Relaxed crystal structures

LiNb3O8 (P21/c), relaxed in r2SCANh:
{"group": "P2_1/c", "cell": {"a": 7.468, "b": 5.012, "c": 15.288, "beta": 107.32}, "sites": [["Li", "4e", 0.2392, 0.2423, 0.0792], ["Nb", "4e", 0.0188, 0.7414, 0.1648], ["Nb", "4e", 0.2516, 0.745, 0.4258], ["Nb", "4e", 0.4912, 0.2327, 0.3314], ["O", "4e", 0.0001, 0.0617, 0.0986], ["O", "4e", 0.0851, 0.5847, 0.7838], ["O", "4e", 0.1478, 0.0659, 0.4509], ["O", "4e", 0.2363, 0.5975, 0.1551], ["O", "4e", 0.2789, 0.0819, 0.8452], ["O", "4e", 0.3527, 0.6035, 0.5395], ["O", "4e", 0.4144, 0.0675, 0.2179], ["O", "4e", 0.4613, 0.5782, 0.8994]]}

LiNbWO6 (R3), relaxed in r2SCANh:
{"group": "R3", "cell": {"a": 5.177, "c": 14.549}, "sites": [["Li", "3a", 0, 0, 0.357], ["Nb", "3a", 0, 0, 0.146], ["W", "3a", 0, 0, 0.8545], ["O", "9b", 0.3279, 0.0664, 0.2456], ["O", "9b", 0.6852, 0.9788, 0.7631]]}

LiNbWO6 (P1), relaxed in r2SCANh:
{"group": "P1", "cell": {"a": 5.192, "b": 5.195, "c": 5.088, "alpha": 72.38, "beta": 100.36, "gamma": 119.66}, "sites": [["Li", "1a", 0.333, 0.719, 0.865], ["Nb", "1a", 0.0176, 0.9678, 0.1873], ["W", "1a", 0.6914, 0.2727, 0.3067], ["O", "1a", 0.3611, 0.3202, 0.0355], ["O", "1a", 0.7024, 0.0497, 0.0325], ["O", "1a", 0.9758, 0.6604, 0.0351], ["O", "1a", 0.3628, 0.9432, 0.4772], ["O", "1a", 0.9725, 0.1667, 0.4728], ["O", "1a", 0.7524, 0.5595, 0.4703]]}

LiMgTiNbO6 (R3), relaxed in r2SCANh:
{"group": "R3", "cell": {"a": 5.102, "c": 14.001}, "sites": [["Li", "3a", 0, 0, 0.358], ["Mg", "3a", 0, 0, 0.644], ["Nb", "3a", 0, 0, 0.143], ["Ti", "3a", 0, 0, 0.8542], ["O", "9b", 0.3217, 0.0197, 0.2419], ["O", "9b", 0.6873, 0.9726, 0.7511]]}

Li7Nb7WO24 (R3), relaxed in r2SCANh:
{"group": "R3", "cell": {"a": 10.406, "c": 14.326}, "sites": [["Li", "3a", 0, 0, 0.357], ["Li", "9b", 0.4896, -0.0285, 0.3593], ["Li", "9b", 0.495, -0.0022, 0.6477], ["Nb", "3a", 0, 0, 0.1446], ["Nb", "9b", 0.4963, -0.0048, 0.1482], ["Nb", "9b", 0.5017, -0.0027, 0.8589], ["W", "3a", 0, 0, 0.8547], ["O", "9b", 0.8442, 0.9878, 0.2458], ["O", "9b", 0.3387, 0.9808, 0.2476], ["O", "9b", 0.8286, 0.4812, 0.2458], ["O", "9b", 0.3464, 0.4717, 0.2479], ["O", "9b", 0.1582, 0.0136, 0.7649], ["O", "9b", 0.6614, 0.0173, 0.7577], ["O", "9b", 0.1565, 0.5168, 0.7585], ["O", "9b", 0.658, 0.5123, 0.7594]]}

LiNb(BO3)2 (R-3), relaxed in r2SCANh:
{"group": "R-3", "cell": {"a": 4.759, "c": 14.943}, "sites": [["Li", "3a", 0, 0, 0], ["Nb", "3b", 0, 0, 0.5], ["B", "6c", 0, 0, 0.2455], ["O", "18f", 0.2705, 0.9676, 0.2444]]}

LiNbMoO6 (R3), relaxed in r2SCANh:
{"group": "R3", "cell": {"a": 5.163, "c": 14.569}, "sites": [["Li", "3a", 0, 0, 0.357], ["Nb", "3a", 0, 0, 0.1388], ["Mo", "3a", 0, 0, 0.8518], ["O", "9b", 0.3295, 0.0645, 0.2397], ["O", "9b", 0.6839, 0.9812, 0.7577]]}

LiNbMoO6 (P-421m), relaxed in r2SCANh:
{"group": "P-42_1m", "cell": {"a": 4.66, "c": 9.215}, "sites": [["Li", "2c", 0, 0.5, 0.0852], ["Nb", "2c", 0, 0.5, 0.4111], ["Mo", "2c", 0, 0.5, 0.7747], ["O", "4e", 0.1973, 0.6973, 0.58], ["O", "4e", 0.1993, 0.6993, 0.8949], ["O", "4e", 0.2141, 0.7141, 0.2699]]}

Li5Nb5WO18 (P1), relaxed in r2SCANh:
{"group": "P1", "cell": {"a": 8.999, "b": 8.985, "c": 5.634, "alpha": 105.51, "beta": 105.29, "gamma": 119.72}, "sites": [["Li", "1a", 0.357, 0.357, 0.071], ["Li", "1a", 0.6618, -0.0296, 0.0618], ["Li", "1a", -0.0291, 0.651, 0.0707], ["Li", "1a", 0.9435, 0.2754, 0.9342], ["Li", "1a", 0.2897, 0.9561, 0.9407], ["Nb", "1a", 0.1177, 0.1165, 0.4331], ["Nb", "1a", 0.4511, 0.7854, 0.4338], ["Nb", "1a", 0.7842, 0.4413, 0.4377], ["Nb", "1a", 0.165, 0.4946, 0.5667], ["Nb", "1a", 0.4952, 0.1624, 0.5735], ["W", "1a", 0.8243, 0.8205, 0.5576], ["O", "1a", 0.3343, 0.1328, 0.7398], ["O", "1a", 0.6801, 0.8057, 0.7323], ["O", "1a", 0.0023, 0.4686, 0.7334], ["O", "1a", 0.2808, 0.4006, 0.7338], ["O", "1a", 0.6337, 0.0807, 0.7305], ["O", "1a", 0.9713, 0.7619, 0.7362], ["O", "1a", -0.0021, 0.0857, 0.7229], ["O", "1a", 0.356, 0.7662, 0.737], ["O", "1a", 0.6929, 0.427, 0.7365], ["O", "1a", 0.6183, 0.8154, 0.2776], ["O", "1a", 0.2825, 0.1478, 0.2747], ["O", "1a", 0.9492, 0.4804, 0.2726], ["O", "1a", 0.6497, 0.5318, 0.2919], ["O", "1a", 0.312, 0.8607, 0.2693], ["O", "1a", -0.0244, 0.1894, 0.2622], ["O", "1a", 0.9376, 0.8446, 0.2873], ["O", "1a", 0.5962, 0.1745, 0.2632], ["O", "1a", 0.2703, 0.5122, 0.2764]]}

Li5Nb5WO18 (P1), relaxed in HSE06:
{"group": "P1", "cell": {"a": 8.949, "b": 9.063, "c": 5.78, "alpha": 108.13, "beta": 103.3, "gamma": 119.28}, "sites": [["Li", "1a", 0.357, 0.357, 0.071], ["Li", "1a", 0.6253, 0.9044, 0.0755], ["Li", "1a", 0.9457, 0.6039, 0.0863], ["Li", "1a", 0.9045, 0.2153, 0.9658], ["Li", "1a", 0.2714, 0.9398, 0.96], ["Nb", "1a", 0.0954, 0.083, 0.454], ["Nb", "1a", 0.43, 0.7539, 0.46], ["Nb", "1a", 0.7614, 0.407, 0.457], ["Nb", "1a", 0.1421, 0.4622, 0.578], ["Nb", "1a", 0.4732, 0.1303, 0.5878], ["W", "1a", 0.8042, 0.7889, 0.5721], ["O", "1a", 0.3152, 0.112, 0.7586], ["O", "1a", 0.6601, 0.781, 0.7487], ["O", "1a", -0.0178, 0.45, 0.7454], ["O", "1a", 0.2553, 0.372, 0.7435], ["O", "1a", 0.6098, 0.0525, 0.7424], ["O", "1a", 0.9492, 0.7348, 0.7443], ["O", "1a", 0.972, 0.0547, 0.7336], ["O", "1a", 0.335, 0.735, 0.7555], ["O", "1a", 0.6696, 0.3959, 0.7495], ["O", "1a", 0.5935, 0.7721, 0.2969], ["O", "1a", 0.2576, 0.1015, 0.2957], ["O", "1a", 0.9247, 0.4366, 0.2875], ["O", "1a", 0.633, 0.4981, 0.313], ["O", "1a", 0.2939, 0.8252, 0.2993], ["O", "1a", 0.9578, 0.1532, 0.2834], ["O", "1a", 0.9176, 0.8101, 0.3071], ["O", "1a", 0.5739, 0.1406, 0.2825], ["O", "1a", 0.2516, 0.4803, 0.2982]]}

Li2TiWO6 (R3), relaxed in r2SCANh:
{"group": "R3", "cell": {"a": 5.061, "c": 14.102}, "sites": [["Li", "3a", 0, 0, 0], ["Li", "3a", 0, 0, 0.2852], ["Ti", "3a", 0, 0, 0.5019], ["W", "3a", 0, 0, 0.7939], ["O", "9b", 0.0059, 0.3735, 0.0688], ["O", "9b", 0.047, 0.6949, 0.5555]]}

Li5Nb5WO18 (P3), relaxed in r2SCANh:
{"group": "P3", "cell": {"a": 5.135, "c": 13.751}, "sites": [["Li", "1a", 0, 0, 0], ["Li", "1a", 0, 0, 0.4963], ["Li", "1b", "1/3", "2/3", 0.6653], ["Li", "1c", "2/3", "1/3", 0.331], ["Li", "1c", "2/3", "1/3", 0.8322], ["W", "1a", 0, 0, 0.2142], ["Nb", "1a", 0, 0, 0.7169], ["Nb", "1b", "1/3", "2/3", 0.8849], ["Nb", "1b", "1/3", "2/3", 0.3803], ["Nb", "1c", "2/3", "1/3", 0.5494], ["Nb", "1c", "2/3", "1/3", 0.0513], ["O", "3d", 0.0396, 0.3252, 0.2807], ["O", "3d", 0.6564, 0.954, 0.7794], ["O", "3d", 0.7124, 0.677, 0.6116], ["O", "3d", 0.3175, 0.2527, 0.1166], ["O", "3d", 0.3788, 0.0105, 0.9468], ["O", "3d", 0.9908, 0.6187, 0.4439]]}
